Relaxed structures: Im-3m V(100) on Pnma LaAsTe(101)

6 cells of V(100) on 1 of LaAsTe(101), with [01-1] along [010]; the film is strained by +3.1% and −0.7% in the plane and −1.1% along its normal. The learned potential PET-MAD placed the film on the substrate, for up to three pairs of terminations. DFT then relaxed up to 6 Å on each side of the interface, with the rest of the substrate held and the rest of the film rigid, and the same atoms of each slab alone.

The interface (As16La16Te16V48), relaxed in r2SCAN+rVV10:
96
Lattice="4.1834 0 0 0 13.0274 0 0 0 50.4" pbc="T T F"
Te 3.124 1.297 7.158
La 1.031 3.659 7.683
Te 1.055 6.737 8.398
As 3.126 10.321 9.219
La 1.04 12.833 9.258
As 3.119 4.44 9.785
As 1.038 2.943 10.468
La 3.142 7.63 10.697
As 1.037 10.194 10.747
Te 3.135 0.506 11.625
La 3.138 3.692 12.758
Te 1.046 6.168 12.815
Te 3.138 9.535 13.549
La 1.046 12.012 13.606
Te 1.046 2.138 14.708
As 3.138 5.563 15.525
La 1.046 8.066 15.564
As 3.138 12.712 16.01
As 1.046 11.23 16.635
La 3.138 2.849 17.081
As 1.046 5.352 17.12
Te 3.138 8.777 17.937
La 3.138 11.931 19.039
Te 1.046 1.379 19.096
Te 3.138 4.747 19.83
La 1.046 7.223 19.887
Te 1.046 10.376 20.989
As 3.138 0.774 21.806
La 1.046 3.278 21.845
As 3.138 7.924 22.291
As 1.046 6.442 22.916
As 1.046 0.564 23.401
La 3.138 11.088 23.362
Te 3.138 3.989 24.218
La 3.138 7.142 25.32
Te 1.046 9.618 25.377
Te 3.138 12.986 26.111
La 1.046 2.435 26.168
Te 1.046 5.66 27.533
La 1.022 11.229 28.169
As 3.112 9.159 28.394
As 3.202 3.156 28.474
As 0.884 1.528 28.978
La 3.164 6.752 29.858
La 2.974 1.831 31.125
Te 3.306 11.54 31.234
Te 1.064 4.527 31.562
As 1.169 8.688 31.697
V 3.26 8.936 33.022
V 1.232 11.054 32.961
V 1.141 6.734 33.195
V 3.475 0.205 33.368
V 3.177 4.662 33.351
V 1.064 2.421 33.464
V 1.177 8.989 34.429
V 3.251 6.836 34.51
V 3.286 11.127 34.45
V 1.244 0.243 34.623
V 1.147 4.649 34.639
V 3.259 2.456 34.651
V 3.273 9.006 35.926
V 1.178 6.872 35.993
V 1.181 11.101 35.968
V 3.278 0.237 36.072
V 1.196 2.47 36.106
V 3.276 4.696 36.068
V 1.185 0.257 37.545
V 1.189 4.667 37.544
V 3.275 6.854 37.511
V 1.184 8.997 37.466
V 3.272 11.121 37.486
V 3.278 2.46 37.552
V 3.275 0.293 38.952
V 1.183 2.464 38.952
V 3.275 4.635 38.952
V 1.183 6.806 38.952
V 3.275 8.978 38.952
V 1.183 11.149 38.952
V 1.183 0.291 40.462
V 3.275 2.462 40.462
V 1.183 4.633 40.462
V 3.275 6.805 40.462
V 1.183 8.976 40.462
V 3.275 11.147 40.462
V 3.273 0.288 41.947
V 1.181 2.459 41.947
V 3.273 4.631 41.947
V 1.181 6.802 41.947
V 3.273 8.973 41.947
V 1.181 11.144 41.947
V 1.179 0.285 43.257
V 3.271 2.456 43.257
V 1.179 4.627 43.257
V 3.271 6.799 43.257
V 1.179 8.97 43.257
V 3.271 11.141 43.257

The strained slab of Im-3m V(100) alone (V48), relaxed in r2SCAN+rVV10:
48
Lattice="4.1834 0 0 0 13.0274 0 0 0 23.04" pbc="T T F"
V 3.278 0.269 6.554
V 1.186 2.441 6.554
V 3.278 4.612 6.554
V 1.186 6.783 6.554
V 3.278 8.954 6.554
V 1.186 11.126 6.554
V 1.189 0.271 7.815
V 3.281 2.442 7.815
V 1.189 4.614 7.815
V 3.281 6.785 7.815
V 1.189 8.956 7.815
V 3.281 11.127 7.815
V 3.284 0.273 9.294
V 1.192 2.444 9.294
V 3.284 4.615 9.294
V 1.192 6.786 9.294
V 3.284 8.958 9.294
V 1.192 11.129 9.294
V 1.194 0.274 10.799
V 3.286 2.445 10.799
V 1.194 4.617 10.799
V 3.286 6.788 10.799
V 1.194 8.959 10.799
V 3.286 11.13 10.799
V 3.287 0.274 12.231
V 1.195 2.446 12.231
V 3.287 4.617 12.231
V 1.195 6.788 12.231
V 3.287 8.959 12.231
V 1.195 11.131 12.231
V 1.194 0.273 13.742
V 3.286 2.444 13.742
V 1.194 4.615 13.742
V 3.286 6.786 13.742
V 1.194 8.957 13.742
V 3.286 11.129 13.742
V 3.285 0.27 15.226
V 1.193 2.441 15.226
V 3.285 4.612 15.226
V 1.193 6.784 15.226
V 3.285 8.955 15.226
V 1.193 11.126 15.226
V 1.191 0.267 16.537
V 3.282 2.438 16.537
V 1.191 4.609 16.537
V 3.282 6.78 16.537
V 1.191 8.952 16.537
V 3.282 11.123 16.537
